Relaxed surfaces of Fe2SSe3 (Pmn21)

Miller indices refer to the conventional cell with roughly a = 3.5 Å, b = 9.4 Å, c = 5.7 Å. A slab's termination, or an adsorbate's site, needn't be the most stable one. Unless it was free, the lattice is the bulk crystal's, which may come from another functional.

A (011) slab (24 Fe, 12 S and 36 Se atoms), relaxed in r2SCAN+rVV10 with the first 26 atoms held:
72
Lattice="7.0406 0 0 0 10.9451 0 0 0 28.6633" pbc="T T F"
Fe 1.76 4.444 11.911
Fe 5.28 4.444 11.911
Se 0 1.24 13.09
Se 3.52 1.24 13.09
Fe 0 7.922 13.114
Fe 3.52 7.922 13.114
Se 1.76 9.473 13.099
Se 5.28 9.473 13.099
Se 1.76 6.38 13.233
Se 5.28 6.38 13.233
Se 0 3.707 13.276
Se 3.52 3.707 13.276
Fe 1.76 0.436 14.45
Fe 5.28 0.436 14.45
Se 0 8.189 15.443
Se 3.52 8.189 15.443
S 1.76 5.484 15.514
S 5.28 5.484 15.514
Fe 0 4.012 15.594
Fe 3.52 4.012 15.594
Se 1.76 2.435 15.671
Se 5.28 2.435 15.671
S 0 10.625 15.714
S 3.52 10.625 15.714
Fe 1.76 7.365 16.752
Fe 5.28 7.365 16.752
Se 5.28 3.754 7.573
Se 1.76 6.599 8.072
Se 5.28 6.589 8.11
Se 3.571 9.228 8.149
Se 6.99 9.228 8.149
Se 1.76 3.449 8.341
Se 0.066 0.754 8.386
Se 3.454 0.754 8.386
Fe 0.084 5.007 8.404
Fe 3.436 5.007 8.404
Fe 5.28 1.934 8.864
Fe 1.76 8.484 9.573
Fe 5.28 8.465 9.632
S 1.76 2.572 10.623
Se 0.005 5.274 10.599
Se 3.516 5.274 10.599
Fe 3.552 1.091 10.729
Fe 7.009 1.091 10.729
S 5.28 2.557 10.835
S 3.523 7.717 10.846
S 7.038 7.717 10.846
Se 5.28 10.424 10.82
Se 1.76 10.451 10.799
Se 1.76 1.488 17.931
Se 1.76 9.309 17.892
Se 5.28 1.455 17.961
Se 3.523 4.17 17.964
Se 7.038 4.17 17.964
Fe 0.031 10.846 17.976
Fe 3.489 10.846 17.976
Se 3.522 6.625 18.133
Se 7.039 6.625 18.133
Se 5.28 9.303 18.129
Fe 5.28 3.335 19.335
Fe 1.76 3.355 19.266
Fe 1.76 9.881 19.995
Fe 3.572 6.978 20.343
Fe 6.989 6.978 20.343
S 5.28 8.313 20.34
Se 3.575 0.229 20.353
Se 6.986 0.229 20.353
S 0.055 2.566 20.562
S 3.465 2.566 20.562
Se 1.76 5.289 20.731
Se 5.28 5.332 20.753
S 1.76 8.074 21.048

A (011) slab (24 Fe, 12 S and 36 Se atoms), relaxed in r2SCAN+rVV10 with the first 26 atoms held:
72
Lattice="7.0406 0 0 0 10.9451 0 0 0 28.6633" pbc="T T F"
Fe 1.76 4.444 11.911
Fe 5.28 4.444 11.911
Se 0 1.24 13.09
Se 3.52 1.24 13.09
Fe 0 7.922 13.114
Fe 3.52 7.922 13.114
Se 1.76 9.473 13.099
Se 5.28 9.473 13.099
Se 1.76 6.38 13.233
Se 5.28 6.38 13.233
Se 0 3.707 13.276
Se 3.52 3.707 13.276
Fe 1.76 0.436 14.45
Fe 5.28 0.436 14.45
Se 0 8.189 15.443
Se 3.52 8.189 15.443
S 1.76 5.484 15.514
S 5.28 5.484 15.514
Fe 0 4.012 15.594
Fe 3.52 4.012 15.594
Se 1.76 2.435 15.671
Se 5.28 2.435 15.671
S 0 10.625 15.714
S 3.52 10.625 15.714
Fe 1.76 7.365 16.752
Fe 5.28 7.365 16.752
Se 5.28 3.748 7.701
Se 5.28 6.579 8.113
Se 1.76 6.689 8.059
Se 3.571 9.232 8.153
Se 6.989 9.232 8.153
Se 1.76 3.422 8.338
Se 0.083 0.752 8.381
Se 3.437 0.752 8.381
Fe 0.158 5.054 8.392
Fe 3.362 5.054 8.392
Fe 5.28 1.862 8.899
Fe 1.76 8.496 9.586
Fe 5.28 8.456 9.628
S 1.76 2.571 10.639
Se 0.014 5.275 10.592
Se 3.506 5.275 10.592
Fe 3.537 1.086 10.736
Fe 7.024 1.086 10.736
S 5.28 2.547 10.845
Se 5.28 10.427 10.814
Se 1.76 10.454 10.808
S 0.002 7.719 10.852
S 3.519 7.719 10.852
Se 1.76 1.484 17.93
Se 1.76 9.315 17.894
Se 5.28 1.456 17.957
Se 3.523 4.171 17.962
Se 7.038 4.171 17.962
Fe 0.025 10.847 17.971
Fe 3.495 10.847 17.971
Se 3.522 6.626 18.134
Se 7.039 6.626 18.134
Se 5.28 9.301 18.127
Fe 5.28 3.335 19.334
Fe 1.76 3.352 19.275
Fe 1.76 9.883 20.002
Fe 3.572 6.967 20.346
Fe 6.989 6.967 20.346
S 5.28 8.312 20.346
Se 3.577 0.224 20.352
Se 6.984 0.224 20.352
S 0.055 2.565 20.555
S 3.466 2.565 20.555
Se 1.76 5.291 20.73
Se 5.28 5.327 20.74
S 1.76 8.074 21.038

A (120) slab (16 Fe, 8 S and 24 Se atoms), relaxed in r2SCAN+rVV10:
48
Lattice="5.6538 0 0 0 11.7217 0 0 0 23.8044" pbc="T T F"
Se 3.6 2.345 7.09
Se 4.95 5.266 7.116
Se 4.911 11.172 7.118
S 3.617 8.194 7.274
Fe 2.855 0.304 7.811
Fe 5.649 3.161 7.819
Fe 5.541 9.079 7.818
Fe 2.976 6.217 7.909
S 0.769 1.046 8.23
Se 2.134 4.001 8.219
Se 0.769 6.92 8.211
Se 2.073 9.828 8.17
Se 3.59 0.343 9.91
Se 4.953 3.257 9.926
S 3.597 6.201 9.937
Se 4.907 9.162 9.944
Fe 0.057 1.12 10.472
Fe 2.9 4.164 10.537
Fe 5.604 7.027 10.491
Fe 2.786 9.983 10.495
Se 2.136 1.987 11.1
Se 0.754 4.906 11.099
Se 2.081 7.813 11.078
S 0.76 10.751 11.088
Se 4.963 1.185 12.704
S 3.587 4.142 12.716
Se 4.908 7.08 12.726
Se 3.581 9.987 12.706
Fe 2.884 2.052 13.332
Fe 5.613 4.911 13.309
Fe 2.778 7.866 13.313
Fe 0.073 10.729 13.268
Se 0.764 2.829 13.894
Se 2.08 5.731 13.86
S 0.77 8.692 13.867
Se 2.126 11.636 13.878
S 3.596 2.126 15.574
Se 4.9 5.065 15.634
Se 3.596 7.973 15.593
Se 4.961 10.893 15.585
Fe 0.149 8.676 15.895
Fe 2.822 0.01 15.985
Fe 0.028 2.868 15.993
Fe 2.714 5.814 15.986
S 0.79 6.699 16.531
Se 0.773 0.827 16.715
Se 2.084 3.721 16.687
Se 2.123 9.628 16.689

A (011) slab (12 Fe, 6 S and 18 Se atoms), relaxed in r2SCAN+rVV10 with the first 12 atoms held:
36
Lattice="3.5203 0 0 0 10.9451 0 0 0 27.4896" pbc="T T F"
Fe 1.76 8.461 11.911
Se 0 5.268 12.904
S 1.76 2.563 12.975
Fe 0 1.092 13.055
Se 1.76 10.459 13.132
S 0 7.704 13.175
Fe 1.76 4.444 14.213
Se 0 1.24 15.393
Fe 0 7.922 15.417
Se 1.76 9.473 15.401
Se 1.76 6.38 15.535
Se 0 3.707 15.579
Se 1.76 7.773 7.762
Se 0 2.297 7.94
Fe 0 9.262 8.218
S 1.76 10.611 8.185
S 0 4.659 8.328
Fe 1.76 5.707 8.667
Fe 1.76 1.531 9.366
Se 0 9.245 10.498
Fe 0 4.975 10.572
Se 0 0.797 10.732
Se 1.76 3.425 10.706
Se 1.76 6.556 10.681
Fe 1.76 0.448 16.739
S 1.76 5.5 17.806
Se 0 8.164 17.751
Fe 0 4.034 17.909
S 0 10.636 17.976
Se 1.76 2.44 18.052
Fe 1.76 7.362 19.027
Fe 0 10.807 20.044
Se 0 4.253 20.202
Se 1.76 1.373 20.334
Se 0 6.576 20.534
Se 1.76 9.269 20.455

A (012) slab (32 Fe, 16 S and 48 Se atoms), relaxed in r2SCAN+rVV10 with the first 36 atoms held:
96
Lattice="7.0406 0 0 0 19.5776 0 0 0 24.9659" pbc="T T F"
Fe 0 1.202 10.532
Fe 3.52 1.202 10.532
S 1.76 2.647 10.818
S 5.28 2.647 10.818
Se 0 12.084 10.917
Se 3.52 12.084 10.917
Fe 1.76 8.625 11.245
Fe 5.28 8.625 11.245
Se 0 5.286 11.418
Se 3.52 5.286 11.418
Se 1.76 14.685 11.536
Se 5.28 14.685 11.536
Fe 0 16.208 11.802
Fe 3.52 16.208 11.802
Se 1.76 17.715 12.171
Se 5.28 17.715 12.171
S 0 7.579 12.283
S 3.52 7.579 12.283
Fe 1.76 4.164 12.483
Fe 5.28 4.164 12.483
Se 0 0.768 12.833
Se 3.52 0.768 12.833
Se 1.76 10.259 12.923
Se 5.28 10.259 12.923
Fe 0 11.807 13.238
Fe 3.52 11.807 13.238
S 1.76 13.252 13.525
S 5.28 13.252 13.525
Se 0 3.112 13.623
Se 3.52 3.112 13.623
Fe 1.76 19.23 13.952
Fe 5.28 19.23 13.952
Se 0 15.891 14.125
Se 3.52 15.891 14.125
Se 1.76 5.712 14.242
Se 5.28 5.712 14.242
Se 1.76 8.699 7.351
Se 5.28 8.695 7.352
Se 3.546 18.5 7.365
Se 7.015 18.5 7.365
Fe 0.004 10.212 7.964
Fe 3.517 10.212 7.964
Se 0.095 1.401 8.094
Se 3.426 1.401 8.094
Se 5.28 4.456 8.114
S 5.28 11.523 8.242
S 1.76 11.521 8.25
Se 0.002 14.318 8.61
Se 3.519 14.318 8.61
Fe 1.76 17.597 8.621
Fe 5.28 17.586 8.64
Fe 5.28 2.311 8.808
Se 1.76 4.119 8.829
Fe 0.01 5.622 9.207
Fe 3.511 5.622 9.207
Se 1.76 7.131 9.414
Se 5.28 7.17 9.383
S 0.002 16.479 9.593
S 3.518 16.479 9.593
Fe 1.76 13.142 9.75
Fe 5.28 13.144 9.75
Se 0 9.724 10.151
Se 3.52 9.724 10.151
Se 1.76 19.212 10.201
Se 5.28 19.201 10.196
Fe 0.013 7.239 14.562
Fe 3.507 7.239 14.562
Se 5.28 8.75 14.887
Se 1.76 8.772 14.884
S 3.544 18.199 14.954
S 7.017 18.199 14.954
Fe 5.28 14.745 15.181
Fe 1.76 14.782 15.193
Se 5.28 1.291 15.641
Se 0.001 11.453 15.575
Se 3.519 11.453 15.575
Se 1.76 1.215 15.726
Fe 3.545 2.827 15.874
Fe 7.016 2.827 15.874
S 5.28 4.193 16.166
Fe 1.76 5.961 16.377
Se 0.013 13.712 16.446
Se 3.508 13.712 16.446
Fe 1.76 10.205 16.579
Fe 5.28 10.186 16.599
S 1.76 3.895 16.758
Se 3.605 6.979 17.001
Se 6.956 6.979 17.001
Se 5.28 16.196 17.04
Se 1.76 16.374 17.044
Fe 3.699 17.902 17.032
Fe 6.862 17.902 17.032
S 0.028 9.312 17.628
S 3.492 9.312 17.628
Se 1.76 19.229 17.67
Se 5.28 19.495 17.708

A (010) slab (8 Fe, 4 S and 12 Se atoms), relaxed in r2SCAN+rVV10:
24
Lattice="3.5203 0 0 0 5.6538 0 0 0 33.2906" pbc="T T F"
Se 0 2.539 7.022
Fe 1.76 2.572 8.489
S 1.76 0.748 9.484
Se 0 3.558 9.727
Fe 0 0.052 10.702
Se 0 2.135 11.808
Se 1.76 4.934 12.11
Fe 1.76 2.862 13.195
Se 1.76 0.721 14.125
S 0 3.556 14.499
Fe 0 5.588 15.466
Se 0 2.067 16.44
Se 1.76 4.894 16.85
Fe 1.76 2.761 17.825
S 1.76 0.729 18.791
Se 0 3.548 19.165
Fe 0 0.035 20.096
Se 0 2.107 21.181
Se 1.76 4.962 21.483
Fe 1.76 2.879 22.589
Se 1.76 0.731 23.564
S 0 3.575 23.807
Fe 0 5.399 24.801
Se 1.76 5.366 26.268
